Relaxed structures: Fd-3m HfMo2(111) on I41/a BaAu2O4(110)

4 cells of HfMo2(111) on 2 of BaAu2O4(110), with [1-21] along [1-10]; the film is strained by −1.5% and −3.5% in the plane and +2.2% along its normal. The learned potential PET-MAD placed the film on the substrate, for up to three pairs of terminations. DFT then relaxed up to 6 Å on each side of the interface, with the rest of the substrate held and the rest of the film rigid, and the same atoms of each slab alone.

The interface (32 Au, 16 Ba, 24 Hf, 48 Mo and 64 O atoms), relaxed in r2SCAN+rVV10:
184
Lattice="6.0173 6.8096 0 -7.7062 6.8096 0 0 0 44.8" pbc="T T F"
Au -3.743 5.536 7.138
Au 3.119 5.536 7.138
O -2.94 7.416 7.241
O 3.922 7.416 7.241
O -3.2 3.666 7.37
O -4.045 10.476 7.37
Ba -0.747 3.21 7.768
Ba -1.591 10.02 7.768
O -5.35 4.972 8.245
O 1.512 4.972 8.245
O -0.913 5.922 8.421
O -1.758 12.731 8.421
Au -6.052 6.715 8.997
Au 0.81 6.715 8.997
Au -2.561 6.786 9.145
Au 4.301 6.786 9.145
O 0.833 1.652 9.551
O -0.011 8.461 9.551
O -4.341 7.506 9.769
O 2.521 7.506 9.769
Ba 2.927 3.365 10.021
Ba 2.083 10.174 10.021
O -1.134 3.297 10.488
O -1.978 10.106 10.488
O -2.459 5.716 10.853
O 4.402 5.716 10.853
Au -0.221 1.679 11.267
Au -0.637 5.074 11.312
Au -1.065 8.489 11.267
Au -1.482 11.883 11.312
O 1.195 4.465 11.847
O 0.35 11.274 11.847
O -6.995 6.878 12.04
O -0.133 6.878 12.04
Ba -4.275 6.81 12.412
Ba 2.586 6.81 12.412
O -4.699 9.487 12.798
O 2.162 9.487 12.798
O -1.312 1.673 12.959
O -2.156 8.483 12.959
Au -2.138 3.405 13.548
Au 1.293 3.405 13.548
Au -2.982 10.214 13.548
Au 0.449 10.214 13.548
O -2.964 5.136 14.138
O 3.898 5.136 14.138
O -0.42 4.132 14.299
O -1.265 10.942 14.299
Ba 0 0 14.684
Ba -0.844 6.81 14.684
O -4.997 6.718 15.07
O 1.865 6.718 15.07
O 1.4 2.309 15.23
O 0.555 9.119 15.23
Au -4.064 5.107 15.82
Au 2.798 5.107 15.82
Au -4.486 8.512 15.82
Au 2.375 8.512 15.82
O -2.666 7.905 16.41
O 4.195 7.905 16.41
O -3.132 3.496 16.571
O -3.976 10.306 16.571
Ba -0.422 3.405 16.956
Ba -1.267 10.214 16.956
O -0.846 6.082 17.342
O -1.691 12.892 17.342
O -5.165 5.078 17.502
O 1.697 5.078 17.502
Au -5.991 6.81 18.092
Au -2.56 6.81 18.092
Au 0.871 6.81 18.092
Au 4.302 6.81 18.092
O 0.889 1.731 18.682
O 0.045 8.541 18.682
O -4.273 7.537 18.842
O 2.588 7.537 18.842
Ba 2.164 10.174 19.164
Ba 2.917 3.39 19.407
O -2.107 10.105 19.468
O -1.143 3.281 19.712
O -2.504 5.654 19.735
O 4.35 5.706 19.777
Au -1.539 11.833 20.249
Au -0.203 1.596 20.34
Au -1.205 8.532 20.268
Au -0.714 5.126 20.461
O 0.277 11.173 20.811
O -6.897 6.79 20.898
O 1.051 4.611 21.193
O -0.295 6.973 21.18
Ba -4.29 6.734 21.339
Ba 2.501 6.948 21.647
O -2.562 8.624 21.703
O -1.26 1.299 21.982
O -5.238 9.149 22.011
Au -2.084 3.633 22.494
Au 0.139 10.657 22.728
Au 0.553 3.415 22.774
O 2.236 9.335 22.918
Au -3.955 10.158 23.116
Ba -7.375 6.751 23.378
Ba -1.353 7.599 23.513
O 0.016 2.255 24.695
O 0.016 10.232 24.745
O -2.708 10.862 24.7
O -1.041 5.296 24.844
O -3.937 5.743 24.834
O 4.056 6.786 24.753
O 0.926 7.354 24.814
Au -3.021 2.812 24.904
Au 1.97 4.514 24.93
O -4.909 8.306 24.879
Mo -0.549 3.697 26.139
Mo -1.088 1.15 26.211
Mo -4.955 4.532 26.207
Mo 4.395 5.377 26.208
Mo 2.514 7.093 26.153
Mo 0.584 8.809 26.24
Mo -3.844 9.61 26.192
Mo -1.378 10.467 26.235
Mo 1.385 1.993 26.259
Mo -2.468 5.347 26.27
Mo 0.043 6.209 26.296
Mo -4.38 7.063 26.318
Hf -6.872 6.23 27.806
Hf -1.901 7.928 27.815
Hf -2.993 2.825 27.855
Hf 1.948 4.526 27.86
Mo -0.069 2.255 28.479
Mo -3.934 5.648 28.52
Mo 1.016 7.362 28.494
Mo -2.85 10.757 28.483
Hf 3.944 6.789 28.943
Hf -0.994 5.085 28.969
Hf -4.846 8.491 28.971
Hf 0.08 10.197 28.957
Mo 0.389 0.824 30.668
Mo -1.539 2.526 30.662
Mo 0.934 3.383 30.659
Mo -3.465 4.228 30.674
Mo 3.397 4.234 30.664
Mo -5.402 5.935 30.674
Mo 1.476 5.93 30.668
Mo -2.918 6.79 30.672
Mo -0.455 7.641 30.672
Mo 2.018 8.489 30.655
Mo -2.38 9.336 30.664
Mo -1.841 11.898 30.658
Hf -1 5.077 32.342
Hf 3.935 6.78 32.342
Hf -4.854 8.482 32.342
Hf 0.082 10.185 32.342
Mo -3.009 2.804 32.888
Mo 1.926 4.507 32.888
Mo -6.862 6.209 32.888
Mo -1.927 7.911 32.888
Hf -0.078 2.24 33.43
Hf -3.931 5.645 33.43
Hf 1.004 7.347 33.43
Hf -2.849 10.752 33.43
Mo 2.392 3.084 35.09
Mo -2.004 3.937 35.088
Mo 0.463 4.791 35.093
Mo 2.931 5.64 35.088
Mo -1.461 6.489 35.09
Mo 5.398 6.493 35.093
Mo -5.857 7.342 35.088
Mo -3.39 8.196 35.093
Mo 3.474 8.191 35.09
Mo -0.922 9.044 35.088
Mo 1.545 9.898 35.093
Mo -0.379 11.596 35.09
Hf -0.071 2.24 36.739
Hf -3.924 5.645 36.739
Hf 1.011 7.348 36.739
Hf -2.842 10.752 36.739
Mo -1.003 5.066 37.29
Mo 3.933 6.769 37.29
Mo -4.856 8.471 37.29
Mo 0.08 10.174 37.29
Hf -3.014 2.798 37.721
Hf 1.922 4.501 37.721
Hf -6.867 6.203 37.721
Hf -1.932 7.906 37.721

The strained slab of Fd-3m HfMo2(111) alone (24 Hf and 48 Mo atoms), relaxed in r2SCAN+rVV10:
72
Lattice="6.0173 6.8096 0 -7.7062 6.8096 0 0 0 25.6" pbc="T T F"
Mo -1.006 1.009 7.042
Mo 1.476 2.087 7.043
Mo -4.859 4.413 7.042
Mo -2.377 5.492 7.043
Mo 0.076 6.116 7.042
Mo 2.558 7.194 7.043
Mo -3.777 9.521 7.042
Mo -1.295 10.599 7.043
Mo -0.65 3.668 7.056
Mo 4.285 5.371 7.056
Mo -4.503 7.072 7.057
Mo 0.433 8.775 7.057
Hf -2.984 2.827 8.617
Hf 1.951 4.529 8.617
Hf -6.837 6.231 8.617
Hf -1.902 7.934 8.617
Mo -0.061 2.252 9.236
Mo -3.914 5.657 9.235
Mo 1.021 7.359 9.236
Mo -2.832 10.764 9.236
Hf -0.98 5.094 9.736
Hf 3.955 6.796 9.736
Hf -4.833 8.498 9.736
Hf 0.102 10.201 9.736
Mo 0.397 0.827 11.429
Mo -1.534 2.539 11.42
Mo 0.945 3.388 11.426
Mo -3.456 4.232 11.429
Mo 3.401 4.241 11.42
Mo -5.387 5.944 11.42
Mo 1.479 5.934 11.429
Mo -2.908 6.793 11.426
Mo -0.452 7.646 11.42
Mo 2.027 8.495 11.426
Mo -2.374 9.339 11.429
Mo -1.826 11.9 11.426
Hf -0.993 5.085 13.114
Hf 3.943 6.787 13.114
Hf -4.846 8.489 13.114
Hf 0.09 10.192 13.114
Mo -3.001 2.812 13.659
Mo 1.934 4.514 13.659
Mo -6.854 6.216 13.659
Mo -1.919 7.919 13.659
Hf -0.07 2.247 14.202
Hf -3.923 5.652 14.202
Hf 1.012 7.355 14.202
Hf -2.841 10.759 14.202
Mo 2.4 3.091 15.862
Mo -1.996 3.945 15.86
Mo 0.471 4.798 15.865
Mo 2.939 5.647 15.86
Mo -1.453 6.496 15.862
Mo 5.406 6.5 15.865
Mo -5.849 7.349 15.86
Mo -3.382 8.203 15.865
Mo 3.482 8.198 15.862
Mo -0.914 9.052 15.86
Mo 1.553 9.905 15.865
Mo -0.371 11.603 15.862
Hf -0.063 2.248 17.511
Hf -3.916 5.652 17.511
Hf 1.019 7.355 17.511
Hf -2.834 10.76 17.511
Mo -0.995 5.074 18.061
Mo 3.941 6.776 18.061
Mo -4.848 8.478 18.061
Mo 0.088 10.181 18.061
Hf -3.006 2.806 18.493
Hf 1.93 4.508 18.493
Hf -6.859 6.21 18.493
Hf -1.924 7.913 18.493

The interface (32 Au, 16 Ba, 24 Hf, 48 Mo and 64 O atoms), relaxed in r2SCAN+rVV10:
184
Lattice="6.0173 6.8096 0 -7.7062 6.8096 0 0 0 44.8" pbc="T T F"
Au -3.743 5.536 6.854
Au 3.119 5.536 6.854
O -2.94 7.416 6.957
O 3.922 7.416 6.957
O -3.2 3.666 7.086
O -4.045 10.476 7.086
Ba -0.747 3.21 7.484
Ba -1.591 10.02 7.484
O -5.35 4.972 7.961
O 1.512 4.972 7.961
O -0.913 5.922 8.137
O -1.758 12.731 8.137
Au -6.052 6.715 8.713
Au 0.81 6.715 8.713
Au -2.561 6.786 8.861
Au 4.301 6.786 8.861
O 0.833 1.652 9.267
O -0.011 8.461 9.267
O -4.341 7.506 9.485
O 2.521 7.506 9.485
Ba 2.927 3.365 9.736
Ba 2.083 10.174 9.736
O -1.134 3.297 10.204
O -1.978 10.106 10.204
O -2.459 5.716 10.569
O 4.402 5.716 10.569
Au -0.221 1.679 10.983
Au -0.637 5.074 11.028
Au -1.065 8.489 10.983
Au -1.482 11.883 11.028
O 1.195 4.465 11.562
O 0.35 11.274 11.562
O -6.995 6.878 11.756
O -0.133 6.878 11.756
Ba -4.275 6.81 12.128
Ba 2.586 6.81 12.128
O -4.699 9.487 12.514
O 2.162 9.487 12.514
O -1.312 1.673 12.675
O -2.156 8.483 12.675
Au -2.138 3.405 13.264
Au 1.293 3.405 13.264
Au -2.982 10.214 13.264
Au 0.449 10.214 13.264
O -2.964 5.136 13.854
O 3.898 5.136 13.854
O -0.42 4.132 14.015
O -1.265 10.942 14.015
Ba 0 0 14.4
Ba -0.844 6.81 14.4
O -4.997 6.718 14.786
O 1.865 6.718 14.786
O 1.4 2.309 14.946
O 0.555 9.119 14.946
Au -4.064 5.107 15.536
Au 2.798 5.107 15.536
Au -4.486 8.512 15.536
Au 2.375 8.512 15.536
O -2.666 7.905 16.126
O 4.195 7.905 16.126
O -3.132 3.496 16.286
O -3.976 10.306 16.286
Ba -0.422 3.405 16.672
Ba -1.267 10.214 16.672
O -0.846 6.082 17.058
O -1.691 12.892 17.058
O -5.165 5.078 17.218
O 1.697 5.078 17.218
Au -5.991 6.81 17.808
Au -2.56 6.81 17.808
Au 0.871 6.81 17.808
Au 4.302 6.81 17.808
O 0.889 1.731 18.398
O 0.045 8.541 18.398
O -4.273 7.537 18.558
O 2.588 7.537 18.558
Ba -4.681 10.199 18.921
Ba 2.033 10.202 19.09
O -1.231 3.267 19.378
O 4.379 5.661 19.442
O -1.987 10.066 19.38
O -2.429 5.665 19.464
Au -1.025 8.449 20.044
Au -0.26 1.668 20.064
Au -0.624 5.035 20.062
Au -1.504 11.871 20.088
O 1.184 4.452 20.733
O 0.006 6.846 20.665
O -7.034 6.877 20.79
O 0.204 11.355 20.918
Ba -4.297 6.744 21.035
Ba 2.686 6.725 21.231
O -4.814 9.249 21.37
O -2.2 8.201 21.619
O -1.356 1.607 21.759
O 2.017 9.441 21.987
Au 1.311 3.125 22.224
Au -2.178 3.291 22.526
Au -2.694 9.802 22.686
Ba -0.837 6.606 23.088
Ba -0.946 12.731 23.189
O -0.318 3.831 23.356
O -2.972 5.045 23.415
O 1.741 6.191 23.58
Au 0.812 9.655 23.604
O 1.433 1.665 23.717
O -2.999 11.426 23.911
Au -4.073 8.165 24.743
Hf 0.258 2.686 24.929
Au 3.402 8.963 24.948
Hf -3.412 5.075 25.328
O -0.548 9.861 25.28
O -5.332 5.532 25.357
Hf 1.765 6.551 25.403
Hf -2.509 10.334 25.439
O -0.139 7.116 25.506
Mo -0.325 8.53 27.008
Mo 0.118 11.073 26.982
Mo -0.895 5.942 27.084
Mo -5.367 6.814 27.057
Mo -1.51 3.528 27.203
Mo 0.998 4.231 27.203
Mo -2.947 7.653 27.215
Mo 4.052 7.667 27.166
Mo -4.87 9.362 27.154
Mo -1.88 12.838 27.226
Mo 3.491 5.119 27.337
Mo 2.035 9.361 27.267
Hf 0.434 1.736 28.785
Hf -3.447 5.148 28.769
Hf 1.522 6.827 28.836
Hf -2.309 10.217 28.785
Mo -2.496 2.302 29.413
Mo 2.454 3.983 29.448
Mo -6.341 5.692 29.358
Mo -1.405 7.417 29.354
Hf -0.511 4.592 29.939
Hf -4.353 7.963 29.904
Hf 0.58 9.68 29.886
Hf 4.468 6.277 29.955
Mo -1.033 2.021 31.604
Mo 1.434 2.871 31.604
Mo -2.96 3.723 31.604
Mo -4.886 5.426 31.604
Mo 1.975 5.425 31.604
Mo -2.419 6.276 31.604
Mo -6.813 7.127 31.604
Mo 0.049 7.129 31.604
Mo 2.516 7.978 31.604
Mo -1.878 8.83 31.604
Mo -3.804 10.533 31.604
Mo -1.337 11.383 31.604
Hf -0.493 4.574 33.24
Hf 4.442 6.277 33.24
Hf -4.346 7.979 33.24
Hf 0.589 9.681 33.24
Mo 0.434 1.739 33.813
Mo -3.419 5.144 33.813
Mo 1.516 6.846 33.813
Mo -2.337 10.251 33.813
Hf -2.5 2.304 34.349
Hf 2.435 4.006 34.349
Hf -6.353 5.708 34.349
Hf -1.418 7.411 34.349
Mo -0.56 0.614 36.012
Mo -0.024 3.141 36.017
Mo -4.413 4.019 36.012
Mo -1.969 4.861 36.014
Mo 0.522 5.721 36.012
Mo -3.877 6.546 36.017
Mo 2.966 6.563 36.014
Mo 1.058 8.248 36.017
Mo -5.822 8.266 36.014
Mo -3.331 9.126 36.012
Mo -0.887 9.968 36.014
Mo -2.795 11.653 36.017
Hf -2.501 2.303 37.539
Hf 2.434 4.005 37.539
Hf -6.354 5.708 37.539
Hf -1.419 7.41 37.539
Mo -0.485 4.586 38.018
Mo 4.45 6.288 38.018
Mo -4.339 7.991 38.018
Mo 0.597 9.693 38.018

The strained slab of Fd-3m HfMo2(111) alone (24 Hf and 48 Mo atoms), relaxed in r2SCAN+rVV10:
72
Lattice="6.0173 6.8096 0 -7.7062 6.8096 0 0 0 25.6" pbc="T T F"
Hf 0.409 1.622 6.668
Hf -3.444 5.026 6.667
Hf 1.492 6.729 6.667
Hf -2.361 10.134 6.667
Mo -1.5 3.342 8.057
Mo 0.934 4.18 8.065
Mo 3.434 5.044 8.057
Mo -0.969 5.861 8.066
Mo -5.353 6.748 8.057
Mo -2.919 7.584 8.064
Mo 3.966 7.563 8.065
Mo -0.419 8.45 8.057
Mo -4.822 9.265 8.066
Mo 2.015 9.287 8.066
Mo 0.113 10.969 8.065
Mo -1.838 12.692 8.065
Hf 0.408 1.619 9.733
Hf -3.446 5.024 9.732
Hf 1.49 6.726 9.732
Hf -2.363 10.131 9.732
Mo 2.416 3.892 10.319
Mo -1.437 7.297 10.319
Mo 3.498 8.999 10.319
Mo -0.355 12.404 10.319
Hf -0.515 4.457 10.838
Hf 4.42 6.16 10.838
Hf -4.368 7.862 10.838
Hf 0.567 9.565 10.838
Mo -1.059 1.901 12.523
Mo 1.407 2.75 12.524
Mo -2.987 3.602 12.524
Mo -4.912 5.305 12.523
Mo 1.949 5.304 12.524
Mo -2.446 6.155 12.524
Mo -6.84 7.006 12.524
Mo 0.023 7.008 12.523
Mo 2.489 7.857 12.524
Mo -1.905 8.709 12.524
Mo -3.83 10.412 12.523
Mo -1.364 11.262 12.524
Hf -0.52 4.453 14.16
Hf 4.415 6.156 14.16
Hf -4.373 7.858 14.16
Hf 0.562 9.56 14.16
Mo 0.407 1.618 14.733
Mo -3.446 5.023 14.733
Mo 1.49 6.725 14.733
Mo -2.364 10.13 14.733
Hf 2.409 3.885 15.269
Hf -1.444 7.29 15.269
Hf 3.491 8.992 15.269
Hf -0.362 12.397 15.269
Mo -0.051 3.02 16.937
Mo -1.995 4.74 16.934
Mo 0.495 5.6 16.931
Mo -3.904 6.425 16.937
Mo 2.94 6.442 16.934
Mo 5.431 7.302 16.931
Mo -5.848 8.145 16.934
Mo 1.031 8.127 16.937
Mo -3.358 9.005 16.931
Mo -0.913 9.847 16.934
Mo 1.577 10.707 16.931
Mo -2.822 11.532 16.937
Hf 2.408 3.884 18.459
Hf -1.445 7.289 18.459
Hf 3.49 8.992 18.459
Hf -0.363 12.396 18.459
Mo -0.512 4.465 18.938
Mo 4.423 6.167 18.938
Mo -4.365 7.87 18.938
Mo 0.57 9.572 18.938
